Relaxed surfaces of Rh3In5Te2 (I-43m)

Miller indices refer to the conventional cell with roughly a = 9.4 Å. A slab's termination, or an adsorbate's site, needn't be the most stable one. Unless it was free, the lattice is the bulk crystal's, which may come from another functional.

A (111) slab (30 In, 18 Rh and 12 Te atoms), relaxed in RPBE with the first 22 atoms held:
60
Lattice="13.619 0 0 6.8095 11.7944 0 0 0 22.5841" pbc="T T F"
In 6.809 3.931 9.95
Te 13.619 7.863 9.854
Rh 6.809 1.268 10.938
Rh 4.503 5.263 10.938
Rh 9.116 5.263 10.938
In 2.345 1.354 10.999
In 11.274 1.354 10.999
In 6.809 9.087 10.999
In 11.917 4.914 11.432
In 15.321 4.914 11.432
In 10.214 7.863 11.432
In 17.024 7.863 11.432
In 11.917 10.812 11.432
In 15.321 10.812 11.432
Rh 13.619 2.664 11.925
Rh 9.116 10.462 11.925
Rh 18.122 10.462 11.925
Te 4.693 2.709 11.957
Te 8.926 2.709 11.957
Te 6.809 6.376 11.957
Te 0 0 12.634
In 13.619 7.863 12.73
In 0 0 6.897
In 13.619 5.43 7.997
In 11.512 9.08 7.997
In 15.726 9.08 7.997
Rh 2.386 1.378 8.375
Rh 11.233 1.378 8.375
Rh 6.809 9.039 8.375
In 5.035 0.8 8.631
In 8.584 0.8 8.631
In 3.211 3.96 8.631
In 10.408 3.96 8.631
In 4.985 7.034 8.631
In 8.634 7.034 8.631
Te 13.619 2.489 9.004
Te 8.965 10.55 9.004
Te 18.273 10.55 9.004
Rh 11.294 6.521 9.242
Rh 15.944 6.521 9.242
Rh 13.619 10.548 9.242
Rh 13.619 5.246 13.59
Rh 11.353 9.171 13.59
Rh 15.885 9.171 13.59
In 6.809 1.112 13.971
In 4.368 5.341 13.971
In 9.251 5.341 13.971
In 3.582 0.014 14.144
In 10.037 0.014 14.144
In 1.803 3.095 14.144
In 11.816 3.095 14.144
In 5.03 8.685 14.144
In 8.589 8.685 14.144
Rh 4.524 2.612 14.505
Rh 9.095 2.612 14.505
Rh 6.809 6.57 14.505
Te 11.684 6.746 14.874
Te 15.554 6.746 14.874
Te 13.619 10.097 14.874
Te 6.809 3.931 15.485

A (111) slab (30 In, 18 Rh and 12 Te atoms), relaxed in RPBE with the first 39 atoms held:
60
Lattice="13.619 0 0 6.8095 11.7944 0 0 0 22.5841" pbc="T T F"
Te 6.809 3.931 5.849
Te 11.684 6.746 6.46
Te 15.554 6.746 6.46
Te 13.619 10.097 6.46
Rh 4.524 2.612 6.829
Rh 9.095 2.612 6.829
Rh 6.809 6.57 6.829
In 3.582 0.014 7.19
In 10.037 0.014 7.19
In 1.803 3.095 7.19
In 11.816 3.095 7.19
In 5.03 8.685 7.19
In 8.589 8.685 7.19
In 6.809 1.112 7.363
In 4.368 5.341 7.363
In 9.251 5.341 7.363
Rh 13.619 5.246 7.744
Rh 11.353 9.171 7.744
Rh 15.885 9.171 7.744
In 13.619 7.863 8.604
Te 0 0 8.7
Te 4.693 2.709 9.377
Te 8.926 2.709 9.377
Rh 13.619 2.664 9.409
Te 6.809 6.376 9.377
Rh 9.116 10.462 9.409
Rh 18.122 10.462 9.409
In 11.917 4.914 9.902
In 15.321 4.914 9.902
In 10.214 7.863 9.902
In 17.024 7.863 9.902
In 11.917 10.812 9.902
In 15.321 10.812 9.902
In 2.345 1.354 10.335
In 11.274 1.354 10.335
In 6.809 9.087 10.335
Rh 6.809 1.268 10.396
Rh 4.503 5.263 10.396
Rh 9.116 5.263 10.396
Te 13.619 7.863 11.41
In 6.809 3.931 11.607
Rh 11.297 6.522 12.083
Rh 15.941 6.522 12.083
Rh 13.619 10.544 12.083
Te 13.619 2.495 12.335
Te 8.97 10.547 12.335
Te 18.268 10.547 12.335
In 5.039 0.804 12.703
In 8.58 0.804 12.703
In 3.216 3.962 12.703
In 10.403 3.962 12.703
In 4.986 7.029 12.703
In 8.633 7.029 12.703
Rh 2.389 1.379 12.957
Rh 11.23 1.379 12.957
Rh 6.809 9.036 12.957
In 13.619 5.454 13.324
In 11.533 9.067 13.324
In 15.705 9.067 13.324
In 0 0 14.438

A (111) slab with O added as an adsorbate (30 In, 1 O, 18 Rh and 12 Te atoms), relaxed in RPBE with the first 39 atoms held:
61
Lattice="13.619 0 0 6.8095 11.7944 0 0 0 22.5841" pbc="T T F"
Te 6.809 3.931 5.849
Te 11.684 6.746 6.46
Te 15.554 6.746 6.46
Te 13.619 10.097 6.46
Rh 4.524 2.612 6.829
Rh 9.095 2.612 6.829
Rh 6.809 6.57 6.829
In 3.582 0.014 7.19
In 10.037 0.014 7.19
In 1.803 3.095 7.19
In 11.816 3.095 7.19
In 5.03 8.685 7.19
In 8.589 8.685 7.19
In 6.809 1.112 7.363
In 4.368 5.341 7.363
In 9.251 5.341 7.363
Rh 13.619 5.246 7.744
Rh 11.353 9.171 7.744
Rh 15.885 9.171 7.744
In 13.619 7.863 8.604
Te 0 0 8.7
Te 4.693 2.709 9.377
Te 8.926 2.709 9.377
Rh 13.619 2.664 9.409
Te 6.809 6.376 9.377
Rh 9.116 10.462 9.409
Rh 18.122 10.462 9.409
In 11.917 4.914 9.902
In 15.321 4.914 9.902
In 10.214 7.863 9.902
In 17.024 7.863 9.902
In 11.917 10.812 9.902
In 15.321 10.812 9.902
In 2.345 1.354 10.335
In 11.274 1.354 10.335
In 6.809 9.087 10.335
Rh 6.809 1.268 10.396
Rh 4.503 5.263 10.396
Rh 9.116 5.263 10.396
Te 13.615 7.861 11.405
In 6.551 3.783 11.729
Rh 11.288 6.516 12.069
Rh 15.92 6.527 12.085
Rh 13.613 10.526 12.084
Te 13.62 2.488 12.333
Te 8.964 10.551 12.335
Te 18.28 10.554 12.332
In 5.025 0.775 12.718
In 8.594 0.754 12.716
In 3.182 3.966 12.718
O 8.21 4.741 12.68
In 4.945 7.067 12.717
In 10.323 3.965 12.815
In 8.594 6.96 12.809
Rh 2.373 1.37 12.952
Rh 11.234 1.379 12.955
Rh 6.809 9.039 12.955
In 13.588 5.443 13.3
In 11.509 9.046 13.302
In 15.708 9.071 13.317
In 20.419 11.791 14.44

A (111) slab with O added as an adsorbate (30 In, 1 O, 18 Rh and 12 Te atoms), relaxed in RPBE with the first 39 atoms held:
61
Lattice="13.619 0 0 6.8095 11.7944 0 0 0 22.5841" pbc="T T F"
Te 6.809 3.931 5.849
Te 11.684 6.746 6.46
Te 15.554 6.746 6.46
Te 13.619 10.097 6.46
Rh 4.524 2.612 6.829
Rh 9.095 2.612 6.829
Rh 6.809 6.57 6.829
In 3.582 0.014 7.19
In 10.037 0.014 7.19
In 1.803 3.095 7.19
In 11.816 3.095 7.19
In 5.03 8.685 7.19
In 8.589 8.685 7.19
In 6.809 1.112 7.363
In 4.368 5.341 7.363
In 9.251 5.341 7.363
Rh 13.619 5.246 7.744
Rh 11.353 9.171 7.744
Rh 15.885 9.171 7.744
In 13.619 7.863 8.604
Te 0 0 8.7
Te 4.693 2.709 9.377
Te 8.926 2.709 9.377
Rh 13.619 2.664 9.409
Te 6.809 6.376 9.377
Rh 9.116 10.462 9.409
Rh 18.122 10.462 9.409
In 11.917 4.914 9.902
In 15.321 4.914 9.902
In 10.214 7.863 9.902
In 17.024 7.863 9.902
In 11.917 10.812 9.902
In 15.321 10.812 9.902
In 2.345 1.354 10.335
In 11.274 1.354 10.335
In 6.809 9.087 10.335
Rh 6.809 1.268 10.396
Rh 4.503 5.263 10.396
Rh 9.116 5.263 10.396
Te 13.668 7.887 11.427
In 6.814 3.929 11.595
Rh 11.321 6.527 12.074
Rh 15.952 6.54 12.11
Rh 13.555 10.58 12.059
Te 13.631 2.489 12.322
Te 18.316 10.524 12.328
Te 8.954 10.567 12.342
In 5.087 6.948 12.645
In 5.033 0.868 12.67
In 3.197 3.981 12.731
In 10.437 3.963 12.703
In 8.651 6.995 12.693
In 8.65 0.688 12.871
Rh 2.386 1.396 12.955
Rh 11.271 1.37 12.96
Rh 6.852 8.998 12.953
In 11.456 9.08 13.236
In 13.616 5.429 13.298
In 16.03 8.83 13.54
O 14.865 10.555 13.833
In 13.6 0.017 14.485

A (111) slab with CO added as an adsorbate (1 C, 30 In, 1 O, 18 Rh and 12 Te atoms), relaxed in RPBE with the first 39 atoms held:
62
Lattice="13.619 0 0 6.8095 11.7944 0 0 0 22.5841" pbc="T T F"
In 0 0 5.647
In 13.619 5.43 6.747
In 11.512 9.08 6.747
In 15.726 9.08 6.747
Rh 2.386 1.378 7.125
Rh 11.233 1.378 7.125
Rh 6.809 9.039 7.125
In 5.035 0.8 7.381
In 8.584 0.8 7.381
In 3.211 3.96 7.381
In 10.408 3.96 7.381
In 4.985 7.034 7.381
In 8.634 7.034 7.381
Te 13.619 2.489 7.754
Te 8.965 10.55 7.754
Te 18.273 10.55 7.754
Rh 11.294 6.521 7.992
Rh 15.944 6.521 7.992
Rh 13.619 10.548 7.992
Te 13.619 7.863 8.604
In 6.809 3.931 8.7
Rh 6.809 1.268 9.688
In 2.345 1.354 9.749
In 11.274 1.354 9.749
Rh 4.503 5.263 9.688
Rh 9.116 5.263 9.688
In 6.809 9.087 9.749
In 11.917 4.914 10.182
In 15.321 4.914 10.182
In 10.214 7.863 10.182
In 17.024 7.863 10.182
In 11.917 10.812 10.182
In 15.321 10.812 10.182
Te 4.693 2.709 10.707
Te 8.926 2.709 10.707
Rh 13.619 2.664 10.675
Te 6.809 6.376 10.707
Rh 9.116 10.462 10.675
Rh 18.122 10.462 10.675
In 13.619 7.809 11.485
Te 6.81 11.791 11.592
Rh 11.362 9.132 12.327
Rh 15.877 9.133 12.327
Rh 13.62 5.186 12.355
In 6.81 0.911 12.498
In 1.86 3.077 12.877
In 11.758 3.078 12.877
In 8.658 8.792 12.869
In 18.58 8.794 12.87
In 10.376 11.724 12.921
In 16.862 11.725 12.921
Rh 4.52 2.443 13.298
Rh 9.099 2.444 13.298
In 4.775 5.149 13.265
In 8.844 5.15 13.265
Rh 6.809 6.932 13.396
Te 11.568 6.627 13.501
Te 15.673 6.627 13.5
Te 13.619 10.009 13.638
Te 6.81 2.748 14.722
C 6.807 7.028 15.26
O 6.805 7.096 16.423

A (111) slab with CO added as an adsorbate (1 C, 30 In, 1 O, 18 Rh and 12 Te atoms), relaxed in RPBE with the first 39 atoms held:
62
Lattice="13.619 0 0 6.8095 11.7944 0 0 0 22.5841" pbc="T T F"
Te 6.809 3.931 5.849
Te 11.684 6.746 6.46
Te 15.554 6.746 6.46
Te 13.619 10.097 6.46
Rh 4.524 2.612 6.829
Rh 9.095 2.612 6.829
Rh 6.809 6.57 6.829
In 3.582 0.014 7.19
In 10.037 0.014 7.19
In 1.803 3.095 7.19
In 11.816 3.095 7.19
In 5.03 8.685 7.19
In 8.589 8.685 7.19
In 6.809 1.112 7.363
In 4.368 5.341 7.363
In 9.251 5.341 7.363
Rh 13.619 5.246 7.744
Rh 11.353 9.171 7.744
Rh 15.885 9.171 7.744
In 13.619 7.863 8.604
Te 0 0 8.7
Te 4.693 2.709 9.377
Te 8.926 2.709 9.377
Rh 13.619 2.664 9.409
Te 6.809 6.376 9.377
Rh 9.116 10.462 9.409
Rh 18.122 10.462 9.409
In 11.917 4.914 9.902
In 15.321 4.914 9.902
In 10.214 7.863 9.902
In 17.024 7.863 9.902
In 11.917 10.812 9.902
In 15.321 10.812 9.902
In 2.345 1.354 10.335
In 11.274 1.354 10.335
In 6.809 9.087 10.335
Rh 6.809 1.268 10.396
Rh 4.503 5.263 10.396
Rh 9.116 5.263 10.396
Te 13.619 7.871 11.412
In 6.81 3.917 11.609
Rh 11.308 6.535 12.088
Rh 15.93 6.535 12.088
Rh 13.619 10.55 12.085
Te 13.619 2.539 12.28
Te 8.952 10.566 12.332
Te 18.287 10.566 12.333
In 4.959 7.004 12.645
In 8.659 7.005 12.646
In 5.028 0.798 12.714
In 8.59 0.798 12.714
In 3.201 3.968 12.709
In 10.417 3.968 12.709
Rh 2.367 1.389 12.958
Rh 11.251 1.389 12.958
Rh 6.808 8.93 13.136
In 13.619 5.458 13.322
In 11.52 9.086 13.311
In 15.718 9.087 13.311
In 13.619 0.189 14.524
C 6.804 8.68 15.009
O 6.799 8.431 16.15

A (111) slab (30 In, 18 Rh and 12 Te atoms), relaxed in RPBE with the first 39 atoms held:
60
Lattice="13.619 0 0 6.8095 11.7944 0 0 0 22.5841" pbc="T T F"
In 0 0 5.647
In 13.619 5.43 6.747
In 11.512 9.08 6.747
In 15.726 9.08 6.747
Rh 2.386 1.378 7.125
Rh 11.233 1.378 7.125
Rh 6.809 9.039 7.125
In 5.035 0.8 7.381
In 8.584 0.8 7.381
In 3.211 3.96 7.381
In 10.408 3.96 7.381
In 4.985 7.034 7.381
In 8.634 7.034 7.381
Te 13.619 2.489 7.754
Te 8.965 10.55 7.754
Te 18.273 10.55 7.754
Rh 11.294 6.521 7.992
Rh 15.944 6.521 7.992
Rh 13.619 10.548 7.992
Te 13.619 7.863 8.604
In 6.809 3.931 8.7
Rh 6.809 1.268 9.688
In 2.345 1.354 9.749
In 11.274 1.354 9.749
Rh 4.503 5.263 9.688
Rh 9.116 5.263 9.688
In 6.809 9.087 9.749
In 11.917 4.914 10.182
In 15.321 4.914 10.182
In 10.214 7.863 10.182
In 17.024 7.863 10.182
In 11.917 10.812 10.182
In 15.321 10.812 10.182
Te 4.693 2.709 10.707
Te 8.926 2.709 10.707
Rh 13.619 2.664 10.675
Te 6.809 6.376 10.707
Rh 9.116 10.462 10.675
Rh 18.122 10.462 10.675
In 13.619 7.862 11.463
Te 0 0 11.602
Rh 13.62 5.251 12.347
Rh 11.36 9.169 12.345
Rh 15.879 9.17 12.345
In 6.81 1.107 12.715
In 4.366 5.341 12.72
In 9.253 5.342 12.72
In 3.578 0.012 12.892
In 10.04 0.013 12.891
In 1.802 3.094 12.89
In 11.817 3.095 12.89
In 5.03 8.687 12.888
In 8.589 8.686 12.887
Rh 4.529 2.612 13.254
Rh 9.091 2.613 13.254
Rh 6.809 6.566 13.253
Te 11.691 6.75 13.622
Te 15.549 6.75 13.622
Te 13.619 10.088 13.625
Te 6.81 3.933 14.229
